Relaxed structures from a DFT study of an adlayer of atomic Al on Al/Ni-terminated NiAl(110)

They can include metastable forms and reference structures, such as a clean host or a free molecule. Learned potentials proposed many of the starting structures, and made any amorphous part.

A slab (Al33Ni32), relaxed in rev-vdW-DF2 with the first 32 atoms held:
65
Lattice="9.9787 0 0 -3.3262 9.408 0 0 0 22.5" pbc="T T F"
Ni 0 0 6
Al 2.495 0 6
Ni 4.989 0 6
Al 7.484 0 6
Al -0.832 2.352 6
Ni 1.663 2.352 6
Al 4.158 2.352 6
Ni 6.652 2.352 6
Ni -1.663 4.704 6
Al 0.832 4.704 6
Ni 3.326 4.704 6
Al 5.821 4.704 6
Al -2.495 7.056 6
Ni 0 7.056 6
Al 2.495 7.056 6
Ni 4.989 7.056 6
Al 0.832 1.176 8.037
Ni 3.326 1.176 8.037
Al 5.821 1.176 8.037
Ni 8.316 1.176 8.037
Ni 0 3.528 8.037
Al 2.495 3.528 8.037
Ni 4.989 3.528 8.037
Al 7.484 3.528 8.037
Al -0.832 5.88 8.037
Ni 1.663 5.88 8.037
Al 4.158 5.88 8.037
Ni 6.653 5.88 8.037
Ni -1.663 8.232 8.037
Al 0.832 8.232 8.037
Ni 3.326 8.232 8.037
Al 5.821 8.232 8.037
Ni 5.001 0.002 10.038
Ni 9.975 0.004 10.035
Ni 1.658 2.353 10.034
Al 4.158 2.352 10.05
Ni 6.657 2.35 10.034
Ni -1.66 4.699 10.035
Ni 3.314 4.701 10.038
Ni 0.001 7.043 10.038
Al -2.495 7.056 10.05
Ni 4.987 7.068 10.038
Al 7.487 0.005 10.067
Al -0.832 2.351 10.094
Al 0.828 4.698 10.066
Al 5.812 4.71 10.05
Al 2.494 7.056 10.07
Al -0.823 9.401 10.05
Ni 3.353 1.173 11.972
Ni 4.961 3.529 11.972
Ni 1.656 5.869 11.989
Ni 6.64 5.905 11.972
Ni -1.653 8.205 11.972
Ni 3.332 8.24 11.989
Al 0.898 1.129 12.111
Ni 8.312 1.169 12.081
Ni 0.002 3.531 12.081
Al 7.418 3.576 12.111
Al 5.822 1.186 12.18
Al 2.493 3.518 12.18
Al -0.84 5.875 12.18
Al 4.15 5.886 12.166
Al 0.84 8.226 12.166
Al 5.83 8.236 12.18
Al 9.145 2.351 13.975

A slab (Al33Ni32), relaxed in rev-vdW-DF2 with the first 32 atoms held:
65
Lattice="9.9787 0 0 -3.3262 9.408 0 0 0 22.5" pbc="T T F"
Ni 0 0 6
Al 2.495 0 6
Ni 4.989 0 6
Al 7.484 0 6
Al -0.832 2.352 6
Ni 1.663 2.352 6
Al 4.158 2.352 6
Ni 6.652 2.352 6
Ni -1.663 4.704 6
Al 0.832 4.704 6
Ni 3.326 4.704 6
Al 5.821 4.704 6
Al -2.495 7.056 6
Ni 0 7.056 6
Al 2.495 7.056 6
Ni 4.989 7.056 6
Al 0.832 1.176 8.037
Ni 3.326 1.176 8.037
Al 5.821 1.176 8.037
Ni 8.316 1.176 8.037
Ni 0 3.528 8.037
Al 2.495 3.528 8.037
Ni 4.989 3.528 8.037
Al 7.484 3.528 8.037
Al -0.832 5.88 8.037
Ni 1.663 5.88 8.037
Al 4.158 5.88 8.037
Ni 6.653 5.88 8.037
Ni -1.663 8.232 8.037
Al 0.832 8.232 8.037
Ni 3.326 8.232 8.037
Al 5.821 8.232 8.037
Ni 4.984 0.002 10.036
Al 7.484 0 10.05
Ni 1.67 2.346 10.036
Ni 6.641 2.348 10.038
Al 9.14 2.357 10.05
Ni -1.662 4.715 10.038
Al 0.834 4.702 10.05
Ni 3.329 4.691 10.038
Al 2.504 7.049 10.05
Ni -0.002 7.057 10.033
Ni 5.002 7.059 10.038
Ni -3.322 9.405 10.034
Al 4.156 2.347 10.067
Al 5.823 4.704 10.07
Al -2.491 7.059 10.066
Al -0.832 9.405 10.092
Ni 8.29 1.177 11.972
Ni -0.007 3.548 11.972
Ni 4.988 3.52 11.991
Ni 1.678 5.852 11.972
Ni 6.663 5.889 11.991
Ni 3.353 8.228 11.972
Al 0.768 1.216 12.111
Ni 3.33 1.175 12.078
Ni -1.668 8.22 12.08
Al 0.896 8.181 12.111
Al 5.82 1.165 12.182
Al 2.49 3.52 12.182
Al 7.48 3.533 12.164
Al -0.818 5.879 12.179
Al 4.169 5.874 12.165
Al 5.821 8.241 12.18
Al -0.829 9.405 13.975

A slab (Al36Ni32), relaxed in rev-vdW-DF2 with the first 32 atoms held:
68
Lattice="9.9787 0 0 -3.3262 9.408 0 0 0 22.5" pbc="T T F"
Ni 0 0 6
Al 2.495 0 6
Ni 4.989 0 6
Al 7.484 0 6
Al -0.832 2.352 6
Ni 1.663 2.352 6
Al 4.158 2.352 6
Ni 6.652 2.352 6
Ni -1.663 4.704 6
Al 0.832 4.704 6
Ni 3.326 4.704 6
Al 5.821 4.704 6
Al -2.495 7.056 6
Ni 0 7.056 6
Al 2.495 7.056 6
Ni 4.989 7.056 6
Al 0.832 1.176 8.037
Ni 3.326 1.176 8.037
Al 5.821 1.176 8.037
Ni 8.316 1.176 8.037
Ni 0 3.528 8.037
Al 2.495 3.528 8.037
Ni 4.989 3.528 8.037
Al 7.484 3.528 8.037
Al -0.832 5.88 8.037
Ni 1.663 5.88 8.037
Al 4.158 5.88 8.037
Ni 6.653 5.88 8.037
Ni -1.663 8.232 8.037
Al 0.832 8.232 8.037
Ni 3.326 8.232 8.037
Al 5.821 8.232 8.037
Al 2.495 0 10.036
Ni 9.966 0.009 10.033
Ni 6.665 2.343 10.033
Ni 1.651 2.361 10.033
Al 4.158 2.352 10.036
Ni -1.651 4.695 10.033
Ni 3.314 4.713 10.033
Al 5.821 4.704 10.036
Ni 0.012 7.047 10.033
Al -2.495 7.056 10.036
Ni 4.977 7.065 10.033
Ni 1.675 9.399 10.033
Al 7.484 0 10.114
Al -0.831 2.352 10.114
Al 0.831 4.704 10.114
Al 2.495 7.056 10.114
Ni 3.326 1.176 11.95
Ni 4.989 3.528 11.95
Ni 6.653 5.88 11.95
Ni -1.663 8.232 11.95
Al 0.879 1.142 12.13
Al 5.773 1.21 12.13
Al 2.543 3.494 12.13
Al 7.436 3.562 12.13
Al 4.206 5.846 12.13
Al -0.879 5.914 12.13
Al 5.869 8.198 12.13
Al 0.784 8.266 12.13
Ni 8.315 1.175 12.195
Ni 0 3.528 12.197
Ni 1.664 5.88 12.194
Ni 3.326 8.232 12.194
Al 7.483 0 14.154
Al 9.145 2.352 14.154
Al 0.833 4.705 14.154
Al 2.495 7.056 14.154

A slab (Al36Ni32), relaxed in rev-vdW-DF2 with the first 32 atoms held:
68
Lattice="9.9787 0 0 -3.3262 9.408 0 0 0 22.5" pbc="T T F"
Ni 0 0 6
Al 2.495 0 6
Ni 4.989 0 6
Al 7.484 0 6
Al -0.832 2.352 6
Ni 1.663 2.352 6
Al 4.158 2.352 6
Ni 6.652 2.352 6
Ni -1.663 4.704 6
Al 0.832 4.704 6
Ni 3.326 4.704 6
Al 5.821 4.704 6
Al -2.495 7.056 6
Ni 0 7.056 6
Al 2.495 7.056 6
Ni 4.989 7.056 6
Al 0.832 1.176 8.037
Ni 3.326 1.176 8.037
Al 5.821 1.176 8.037
Ni 8.316 1.176 8.037
Ni 0 3.528 8.037
Al 2.495 3.528 8.037
Ni 4.989 3.528 8.037
Al 7.484 3.528 8.037
Al -0.832 5.88 8.037
Ni 1.663 5.88 8.037
Al 4.158 5.88 8.037
Ni 6.653 5.88 8.037
Ni -1.663 8.232 8.037
Al 0.832 8.232 8.037
Ni 3.326 8.232 8.037
Al 5.821 8.232 8.037
Ni 4.987 0.002 10.024
Ni 9.951 0.005 10.039
Ni 6.666 2.328 10.038
Ni 1.654 2.359 10.032
Al 4.159 2.358 10.037
Ni -1.655 4.698 10.031
Ni 3.312 4.728 10.038
Al 5.82 4.698 10.037
Al -2.49 7.059 10.037
Ni 0.028 7.051 10.038
Ni 4.992 7.054 10.023
Al -0.836 9.406 10.037
Al -0.825 2.362 10.079
Al 0.824 4.694 10.078
Al 2.514 7.084 10.151
Al 4.138 9.38 10.151
Ni 3.331 1.173 11.945
Ni 6.647 5.883 11.945
Ni 4.989 3.529 11.955
Ni -1.663 8.232 11.955
Al 0.888 1.14 12.13
Al 5.782 1.196 12.14
Ni 8.36 1.238 12.1
Al 2.547 3.487 12.13
Al 7.431 3.569 12.13
Ni 1.619 5.817 12.1
Al -0.888 5.916 12.13
Al 4.197 5.862 12.14
Al 5.852 8.202 12.139
Al 0.8 8.262 12.139
Ni 0.001 3.528 12.168
Ni 3.327 8.235 12.479
Al -0.806 2.388 14.15
Al 7.61 0.182 14.157
Al 0.808 4.668 14.15
Al 2.367 6.878 14.154

A slab (Al36Ni32), relaxed in rev-vdW-DF2 with the first 32 atoms held:
68
Lattice="9.9787 0 0 -3.3262 9.408 0 0 0 22.5" pbc="T T F"
Ni 0 0 6
Al 2.495 0 6
Ni 4.989 0 6
Al 7.484 0 6
Al -0.832 2.352 6
Ni 1.663 2.352 6
Al 4.158 2.352 6
Ni 6.652 2.352 6
Ni -1.663 4.704 6
Al 0.832 4.704 6
Ni 3.326 4.704 6
Al 5.821 4.704 6
Al -2.495 7.056 6
Ni 0 7.056 6
Al 2.495 7.056 6
Ni 4.989 7.056 6
Al 0.832 1.176 8.037
Ni 3.326 1.176 8.037
Al 5.821 1.176 8.037
Ni 8.316 1.176 8.037
Ni 0 3.528 8.037
Al 2.495 3.528 8.037
Ni 4.989 3.528 8.037
Al 7.484 3.528 8.037
Al -0.832 5.88 8.037
Ni 1.663 5.88 8.037
Al 4.158 5.88 8.037
Ni 6.653 5.88 8.037
Ni -1.663 8.232 8.037
Al 0.832 8.232 8.037
Ni 3.326 8.232 8.037
Al 5.821 8.232 8.037
Ni 5.008 0.038 10.009
Ni 1.644 2.314 10.009
Al 4.181 2.366 10.044
Al 0.808 4.69 10.044
Ni 3.345 4.742 10.009
Ni -0.019 7.019 10.009
Al 2.518 7.07 10.044
Al -0.855 9.394 10.044
Ni 9.963 0.009 10.071
Ni 6.668 2.343 10.071
Al -0.833 2.373 10.1
Al 5.822 4.683 10.101
Ni 8.3 4.713 10.071
Ni 5.005 7.047 10.071
Al -2.496 7.077 10.1
Al 4.158 9.387 10.101
Al 2.494 3.528 11.898
Al 0.831 8.232 11.898
Ni 3.326 1.176 11.981
Ni 8.315 1.176 12.007
Ni 1.663 5.88 11.981
Ni 6.652 5.88 12.007
Ni 4.968 3.434 12.126
Ni 0.021 3.622 12.125
Ni 3.305 8.138 12.126
Ni -1.642 8.326 12.125
Al 5.85 1.115 12.197
Al 0.802 1.237 12.197
Al 7.484 3.528 12.212
Al 4.187 5.819 12.197
Al -0.861 5.941 12.197
Al 5.821 8.232 12.212
Al 3.545 2.524 14.073
Al 1.441 4.532 14.073
Al 1.883 7.229 14.073
Al -0.223 9.235 14.073

A slab (Al36Ni32), relaxed in rev-vdW-DF2 with the first 32 atoms held:
68
Lattice="9.9787 0 0 -3.3262 9.408 0 0 0 22.5" pbc="T T F"
Ni 0 0 6
Al 2.495 0 6
Ni 4.989 0 6
Al 7.484 0 6
Al -0.832 2.352 6
Ni 1.663 2.352 6
Al 4.158 2.352 6
Ni 6.652 2.352 6
Ni -1.663 4.704 6
Al 0.832 4.704 6
Ni 3.326 4.704 6
Al 5.821 4.704 6
Al -2.495 7.056 6
Ni 0 7.056 6
Al 2.495 7.056 6
Ni 4.989 7.056 6
Al 0.832 1.176 8.037
Ni 3.326 1.176 8.037
Al 5.821 1.176 8.037
Ni 8.316 1.176 8.037
Ni 0 3.528 8.037
Al 2.495 3.528 8.037
Ni 4.989 3.528 8.037
Al 7.484 3.528 8.037
Al -0.832 5.88 8.037
Ni 1.663 5.88 8.037
Al 4.158 5.88 8.037
Ni 6.653 5.88 8.037
Ni -1.663 8.232 8.037
Al 0.832 8.232 8.037
Ni 3.326 8.232 8.037
Al 5.821 8.232 8.037
Ni 1.68 2.372 10.044
Ni 6.669 2.372 10.044
Ni 1.635 9.39 10.015
Ni 6.625 9.39 10.015
Al -0.834 2.362 10.068
Al 4.155 2.362 10.068
Ni -1.663 4.707 10.053
Al 0.827 4.711 10.068
Ni 3.326 4.707 10.053
Al 5.817 4.711 10.068
Al -2.485 7.058 10.071
Ni 0.003 7.054 10.055
Al 2.504 7.058 10.071
Ni 4.992 7.054 10.055
Al -0.834 9.401 10.053
Al 4.155 9.401 10.053
Al 0.809 1.13 11.969
Al 5.798 1.131 11.968
Ni 1.666 5.899 11.989
Ni 6.656 5.899 11.989
Ni -1.629 8.224 12.019
Ni 3.36 8.225 12.02
Ni 3.3 1.161 12.07
Ni 8.289 1.161 12.07
Ni -0.018 3.543 12.061
Ni 4.972 3.543 12.06
Al 2.472 3.564 12.169
Al 7.461 3.564 12.169
Al -0.832 5.883 12.196
Al 4.157 5.884 12.196
Al 0.859 8.219 12.178
Al 5.849 8.219 12.178
Al -0.435 2.214 14.071
Al 4.555 2.215 14.071
Al 2.106 1.297 14.254
Al 7.095 1.294 14.254

A slab (Al38Ni32), relaxed in rev-vdW-DF2 with the first 32 atoms held:
70
Lattice="9.9787 0 0 -3.3262 9.408 0 0 0 22.5" pbc="T T F"
Ni 0 0 6
Al 2.495 0 6
Ni 4.989 0 6
Al 7.484 0 6
Al -0.832 2.352 6
Ni 1.663 2.352 6
Al 4.158 2.352 6
Ni 6.652 2.352 6
Ni -1.663 4.704 6
Al 0.832 4.704 6
Ni 3.326 4.704 6
Al 5.821 4.704 6
Al -2.495 7.056 6
Ni 0 7.056 6
Al 2.495 7.056 6
Ni 4.989 7.056 6
Al 0.832 1.176 8.037
Ni 3.326 1.176 8.037
Al 5.821 1.176 8.037
Ni 8.316 1.176 8.037
Ni 0 3.528 8.037
Al 2.495 3.528 8.037
Ni 4.989 3.528 8.037
Al 7.484 3.528 8.037
Al -0.832 5.88 8.037
Ni 1.663 5.88 8.037
Al 4.158 5.88 8.037
Ni 6.653 5.88 8.037
Ni -1.663 8.232 8.037
Al 0.832 8.232 8.037
Ni 3.326 8.232 8.037
Al 5.821 8.232 8.037
Ni 5.007 0.001 10.04
Ni 6.664 2.344 10.049
Ni 1.658 2.368 10.04
Al 4.168 2.366 10.03
Ni -1.658 4.687 10.04
Ni 3.315 4.712 10.05
Al 5.811 4.69 10.03
Ni -0.009 7.063 10.031
Ni 4.972 7.055 10.04
Ni -3.317 9.402 10.031
Al 2.494 -0.001 10.06
Al 7.497 0.015 10.086
Al 9.137 2.335 10.086
Al 0.842 4.721 10.087
Al 2.482 7.041 10.087
Al -2.494 7.057 10.06
Ni 3.377 1.249 11.939
Ni 6.601 5.808 11.939
Ni 4.989 3.528 11.983
Al 0.897 1.17 12.058
Ni -0.001 3.528 12.054
Al -0.897 5.885 12.058
Ni -1.663 8.232 12.101
Ni 3.326 8.232 12.054
Al 5.848 8.172 12.058
Al 0.805 8.292 12.058
Al 5.795 1.203 12.183
Ni 8.232 1.236 12.166
Al 2.528 3.512 12.184
Al 7.449 3.544 12.182
Ni 1.747 5.821 12.166
Al 4.184 5.854 12.184
Al -0.45 2.203 14.106
Al 0.453 4.85 14.107
Al 2.231 7.365 14.107
Al 4.425 9.099 14.107
Al -0.533 7.433 14.293
Al -2.79 9.028 14.293

A slab (Al38Ni32), relaxed in rev-vdW-DF2 with the first 32 atoms held:
70
Lattice="9.9787 0 0 -3.3262 9.408 0 0 0 22.5" pbc="T T F"
Ni 0 0 6
Al 2.495 0 6
Ni 4.989 0 6
Al 7.484 0 6
Al -0.832 2.352 6
Ni 1.663 2.352 6
Al 4.158 2.352 6
Ni 6.652 2.352 6
Ni -1.663 4.704 6
Al 0.832 4.704 6
Ni 3.326 4.704 6
Al 5.821 4.704 6
Al -2.495 7.056 6
Ni 0 7.056 6
Al 2.495 7.056 6
Ni 4.989 7.056 6
Al 0.832 1.176 8.037
Ni 3.326 1.176 8.037
Al 5.821 1.176 8.037
Ni 8.316 1.176 8.037
Ni 0 3.528 8.037
Al 2.495 3.528 8.037
Ni 4.989 3.528 8.037
Al 7.484 3.528 8.037
Al -0.832 5.88 8.037
Ni 1.663 5.88 8.037
Al 4.158 5.88 8.037
Ni 6.653 5.88 8.037
Ni -1.663 8.232 8.037
Al 0.832 8.232 8.037
Ni 3.326 8.232 8.037
Al 5.821 8.232 8.037
Ni 5.002 0.003 10.027
Ni 6.656 2.341 10.047
Ni 1.673 2.388 10.046
Al 4.161 2.359 10.044
Ni -1.652 4.678 10.042
Al 5.815 4.697 10.039
Ni 0.013 7.057 10.039
Ni 4.972 7.059 10.049
Ni 6.648 9.38 9.993
Al 7.495 0.014 10.079
Al 9.133 2.339 10.051
Al 0.849 4.722 10.122
Ni 3.324 4.715 10.056
Al -2.487 7.047 10.054
Al 2.497 7.04 10.132
Al -0.823 9.402 10.054
Al 0.831 1.137 11.949
Ni 3.316 1.207 12.021
Ni 4.982 3.539 11.976
Ni 6.616 5.838 11.957
Al 5.776 1.216 12.144
Ni 8.31 1.213 12.149
Ni -0.048 3.461 12.068
Al -0.891 5.848 12.062
Ni -1.591 8.185 12.075
Al 5.91 8.199 12.1
Al 0.87 8.288 12.067
Ni 3.439 8.289 12.103
Al 2.51 3.517 12.188
Al 7.436 3.535 12.177
Al 4.179 5.866 12.193
Ni 1.699 5.838 12.319
Al 7.567 0.052 14.132
Al 2.175 0.334 14.054
Al 2.408 7.424 14.127
Al -0.322 1.974 14.19
Al 0.358 4.648 14.152
Al -0.313 7.216 14.346

A slab (Al38Ni32), relaxed in rev-vdW-DF2 with the first 32 atoms held:
70
Lattice="9.9787 0 0 -3.3262 9.408 0 0 0 22.5" pbc="T T F"
Ni 0 0 6
Al 2.495 0 6
Ni 4.989 0 6
Al 7.484 0 6
Al -0.832 2.352 6
Ni 1.663 2.352 6
Al 4.158 2.352 6
Ni 6.652 2.352 6
Ni -1.663 4.704 6
Al 0.832 4.704 6
Ni 3.326 4.704 6
Al 5.821 4.704 6
Al -2.495 7.056 6
Ni 0 7.056 6
Al 2.495 7.056 6
Ni 4.989 7.056 6
Al 0.832 1.176 8.037
Ni 3.326 1.176 8.037
Al 5.821 1.176 8.037
Ni 8.316 1.176 8.037
Ni 0 3.528 8.037
Al 2.495 3.528 8.037
Ni 4.989 3.528 8.037
Al 7.484 3.528 8.037
Al -0.832 5.88 8.037
Ni 1.663 5.88 8.037
Al 4.158 5.88 8.037
Ni 6.653 5.88 8.037
Ni -1.663 8.232 8.037
Al 0.832 8.232 8.037
Ni 3.326 8.232 8.037
Al 5.821 8.232 8.037
Al 2.513 0.029 10.046
Ni 5.018 0.022 10.043
Ni 6.665 2.345 10.047
Al 4.169 2.369 10.025
Ni 3.314 4.712 10.047
Al 5.81 4.687 10.025
Ni 4.96 7.034 10.043
Al 7.465 7.027 10.046
Ni -0.018 7.073 10.028
Ni -3.308 9.391 10.028
Al 7.508 0.018 10.092
Al 9.136 2.317 10.097
Ni 1.662 2.396 10.056
Al 0.842 4.739 10.097
Ni 8.316 4.66 10.056
Al 2.47 7.039 10.092
Ni -1.663 8.232 11.949
Ni 3.389 1.25 12.012
Ni 0 3.528 12.04
Ni 4.989 3.528 11.955
Ni 6.59 5.805 12.012
Ni 3.326 8.232 11.972
Al 0.882 1.189 12.069
Al -0.882 5.867 12.069
Al 5.785 8.178 12.074
Al 0.868 8.286 12.075
Al 5.847 1.19 12.187
Al 2.531 3.54 12.172
Al 7.447 3.516 12.172
Al 4.131 5.866 12.187
Ni 8.35 1.138 12.26
Ni 1.629 5.918 12.259
Al 2.571 0.133 13.986
Al 7.405 6.924 13.986
Al -0.726 2.452 14.136
Al 0.726 4.605 14.136
Al 0.154 7.105 14.385
Al 6.495 9.36 14.385

A slab (Al38Ni32), relaxed in rev-vdW-DF2 with the first 32 atoms held:
70
Lattice="9.9787 0 0 -3.3262 9.408 0 0 0 22.5" pbc="T T F"
Ni 0 0 6
Al 2.495 0 6
Ni 4.989 0 6
Al 7.484 0 6
Al -0.832 2.352 6
Ni 1.663 2.352 6
Al 4.158 2.352 6
Ni 6.652 2.352 6
Ni -1.663 4.704 6
Al 0.832 4.704 6
Ni 3.326 4.704 6
Al 5.821 4.704 6
Al -2.495 7.056 6
Ni 0 7.056 6
Al 2.495 7.056 6
Ni 4.989 7.056 6
Al 0.832 1.176 8.037
Ni 3.326 1.176 8.037
Al 5.821 1.176 8.037
Ni 8.316 1.176 8.037
Ni 0 3.528 8.037
Al 2.495 3.528 8.037
Ni 4.989 3.528 8.037
Al 7.484 3.528 8.037
Al -0.832 5.88 8.037
Ni 1.663 5.88 8.037
Al 4.158 5.88 8.037
Ni 6.653 5.88 8.037
Ni -1.663 8.232 8.037
Al 0.832 8.232 8.037
Ni 3.326 8.232 8.037
Al 5.821 8.232 8.037
Al -0.821 2.344 10.038
Ni 1.7 2.365 10.043
Ni 6.681 2.366 10.02
Al 5.813 4.71 10.033
Ni 8.312 4.672 10.021
Ni 0.014 7.034 10.036
Ni 1.688 9.402 10.037
Ni 6.653 9.369 10.043
Al 4.163 2.346 10.07
Al 0.839 4.691 10.084
Ni 3.323 4.707 10.054
Al 2.519 7.039 10.121
Al -2.487 7.053 10.07
Ni 4.985 7.058 10.054
Al -0.808 9.391 10.091
Al 4.173 9.405 10.084
Al 0.867 1.151 11.969
Al 5.829 1.277 12.037
Ni 4.997 3.601 11.972
Al -0.924 5.839 12.037
Ni 6.586 5.849 11.972
Al 0.903 8.181 12.011
Ni 3.385 1.152 12.148
Ni 8.358 1.227 12.075
Ni -0.034 3.471 12.075
Ni 1.608 5.769 12.143
Ni -1.622 8.184 12.147
Ni 3.413 8.321 12.142
Al 2.531 3.498 12.176
Al 7.451 3.552 12.188
Al 4.123 5.904 12.206
Al 5.862 8.208 12.176
Al 7.405 0.384 14.123
Al 0.442 4.651 14.123
Al 2.035 0.324 14.151
Al -0.37 2.026 14.183
Al 4.75 0.122 14.256
Al -0.194 7.243 14.257

A slab (Al40Ni32), relaxed in rev-vdW-DF2 with the first 32 atoms held:
72
Lattice="9.9787 0 0 -3.3262 9.408 0 0 0 22.5" pbc="T T F"
Ni 0 0 6
Al 2.495 0 6
Ni 4.989 0 6
Al 7.484 0 6
Al -0.832 2.352 6
Ni 1.663 2.352 6
Al 4.158 2.352 6
Ni 6.652 2.352 6
Ni -1.663 4.704 6
Al 0.832 4.704 6
Ni 3.326 4.704 6
Al 5.821 4.704 6
Al -2.495 7.056 6
Ni 0 7.056 6
Al 2.495 7.056 6
Ni 4.989 7.056 6
Al 0.832 1.176 8.037
Ni 3.326 1.176 8.037
Al 5.821 1.176 8.037
Ni 8.316 1.176 8.037
Ni 0 3.528 8.037
Al 2.495 3.528 8.037
Ni 4.989 3.528 8.037
Al 7.484 3.528 8.037
Al -0.832 5.88 8.037
Ni 1.663 5.88 8.037
Al 4.158 5.88 8.037
Ni 6.653 5.88 8.037
Ni -1.663 8.232 8.037
Al 0.832 8.232 8.037
Ni 3.326 8.232 8.037
Al 5.821 8.232 8.037
Ni 4.971 0.013 10.042
Ni 1.68 2.34 10.041
Al 5.834 4.724 10
Al 7.469 7.037 10
Al 2.497 0.004 10.07
Al 4.155 2.349 10.07
Al -0.816 2.36 10.088
Ni 6.666 2.362 10.058
Ni -1.64 4.688 10.062
Al 0.829 4.687 10.088
Ni 3.329 4.72 10.057
Ni -0.005 7.04 10.058
Al 2.495 7.074 10.088
Ni 4.964 7.074 10.062
Al 4.141 9.401 10.088
Ni 6.638 9.4 10.057
Ni 6.651 5.881 11.936
Ni 5.054 3.623 11.956
Ni -1.731 8.14 11.956
Al 0.856 1.137 12.075
Al 5.795 1.216 12.075
Ni 8.315 1.177 12.086
Al 2.539 3.518 12.075
Ni 1.662 5.88 12.086
Al 0.785 8.243 12.075
Ni 3.325 1.177 12.152
Ni -0.071 3.578 12.19
Al 7.464 3.551 12.168
Al -0.86 5.891 12.168
Al 4.183 5.871 12.167
Ni 3.395 8.184 12.189
Al 5.838 8.211 12.167
Al 7.301 0.239 14.142
Al -0.651 2.114 14.142
Al 4.571 2.938 14.108
Al 1.116 4.613 14.142
Al 2.208 7.149 14.142
Al -1.246 8.823 14.108
Al 4.571 0.296 14.453
Al 2.079 2.058 14.453

A slab (Al40Ni32), relaxed in rev-vdW-DF2 with the first 32 atoms held:
72
Lattice="9.9787 0 0 -3.3262 9.408 0 0 0 22.5" pbc="T T F"
Ni 0 0 6
Al 2.495 0 6
Ni 4.989 0 6
Al 7.484 0 6
Al -0.832 2.352 6
Ni 1.663 2.352 6
Al 4.158 2.352 6
Ni 6.652 2.352 6
Ni -1.663 4.704 6
Al 0.832 4.704 6
Ni 3.326 4.704 6
Al 5.821 4.704 6
Al -2.495 7.056 6
Ni 0 7.056 6
Al 2.495 7.056 6
Ni 4.989 7.056 6
Al 0.832 1.176 8.037
Ni 3.326 1.176 8.037
Al 5.821 1.176 8.037
Ni 8.316 1.176 8.037
Ni 0 3.528 8.037
Al 2.495 3.528 8.037
Ni 4.989 3.528 8.037
Al 7.484 3.528 8.037
Al -0.832 5.88 8.037
Ni 1.663 5.88 8.037
Al 4.158 5.88 8.037
Ni 6.653 5.88 8.037
Ni -1.663 8.232 8.037
Al 0.832 8.232 8.037
Ni 3.326 8.232 8.037
Al 5.821 8.232 8.037
Ni 1.649 2.36 10.027
Ni 6.644 2.37 10.024
Ni 3.339 4.697 10.019
Al 7.485 7.05 10.038
Ni 1.66 9.391 10.03
Al 2.502 0.017 10.07
Al 7.494 0 10.057
Al 4.142 2.346 10.068
Al 9.131 2.333 10.063
Al 0.826 4.733 10.089
Al 5.819 4.708 10.076
Ni 8.311 4.697 10.087
Ni 0.019 7.065 10.058
Al 2.497 7.053 10.091
Ni 4.984 7.063 10.054
Ni 6.64 9.401 10.052
Al 5.809 1.182 11.976
Ni -0.099 3.525 12.04
Al 2.46 3.569 12.02
Ni -1.672 8.209 11.954
Al 0.845 1.122 12.067
Ni 8.33 1.105 12.134
Ni 4.944 3.517 12.087
Al 7.457 3.487 12.134
Al 4.178 5.881 12.074
Ni 6.7 5.885 12.05
Ni 3.366 8.27 12.088
Ni 3.303 1.215 12.155
Al -0.852 5.912 12.162
Ni 1.61 6.023 12.183
Al 5.851 8.183 12.183
Al 0.794 8.302 12.159
Al 0.839 4.548 14.049
Al -0.638 2.125 14.131
Al 5.99 4.866 14.054
Al 2.83 7.089 14.144
Al 7.054 0.362 14.193
Al 4.819 2.067 14.236
Al 2.122 2.001 14.324
Al 3.452 4.456 14.482

A slab (Al40Ni32), relaxed in rev-vdW-DF2 with the first 32 atoms held:
72
Lattice="9.9787 0 0 -3.3262 9.408 0 0 0 22.5" pbc="T T F"
Ni 0 0 6
Al 2.495 0 6
Ni 4.989 0 6
Al 7.484 0 6
Al -0.832 2.352 6
Ni 1.663 2.352 6
Al 4.158 2.352 6
Ni 6.652 2.352 6
Ni -1.663 4.704 6
Al 0.832 4.704 6
Ni 3.326 4.704 6
Al 5.821 4.704 6
Al -2.495 7.056 6
Ni 0 7.056 6
Al 2.495 7.056 6
Ni 4.989 7.056 6
Al 0.832 1.176 8.037
Ni 3.326 1.176 8.037
Al 5.821 1.176 8.037
Ni 8.316 1.176 8.037
Ni 0 3.528 8.037
Al 2.495 3.528 8.037
Ni 4.989 3.528 8.037
Al 7.484 3.528 8.037
Al -0.832 5.88 8.037
Ni 1.663 5.88 8.037
Al 4.158 5.88 8.037
Ni 6.653 5.88 8.037
Ni -1.663 8.232 8.037
Al 0.832 8.232 8.037
Ni 3.326 8.232 8.037
Al 5.821 8.232 8.037
Ni 0.005 0.011 10.031
Ni 1.672 2.358 10.023
Ni -1.661 4.713 10.045
Al 0.825 4.705 10.044
Al 5.816 4.702 10.028
Ni -0.014 7.066 10.004
Ni 4.975 7.057 10.034
Al 2.502 0 10.112
Al 7.498 0.02 10.096
Al 4.162 2.332 10.075
Ni 6.668 2.351 10.056
Al 9.141 2.364 10.073
Ni 3.307 4.686 10.062
Al 2.487 7.024 10.058
Al -2.491 7.085 10.087
Ni 1.681 9.397 10.055
Al 0.856 1.186 12.001
Ni 5.021 3.552 11.967
Ni 6.608 5.846 11.958
Ni 3.338 8.133 12.037
Al 0.817 8.196 12.025
Al 5.879 1.218 12.124
Ni 0.003 3.592 12.066
Ni 1.699 5.739 12.068
Al -0.897 5.931 12.073
Al 5.784 8.193 12.056
Ni 3.42 1.171 12.178
Ni 8.362 1.309 12.19
Al 2.536 3.458 12.171
Al 7.463 3.582 12.187
Al 4.184 5.822 12.171
Ni -1.723 8.275 12.285
Al 2.286 7.053 14.033
Al -0.34 2.3 14.142
Al 4.137 9.368 14.085
Al 0.49 4.911 14.156
Al 2.259 0.994 14.309
Al 4.753 0.178 14.387
Al -0.528 7.495 14.358
Al 6.786 8.896 14.411
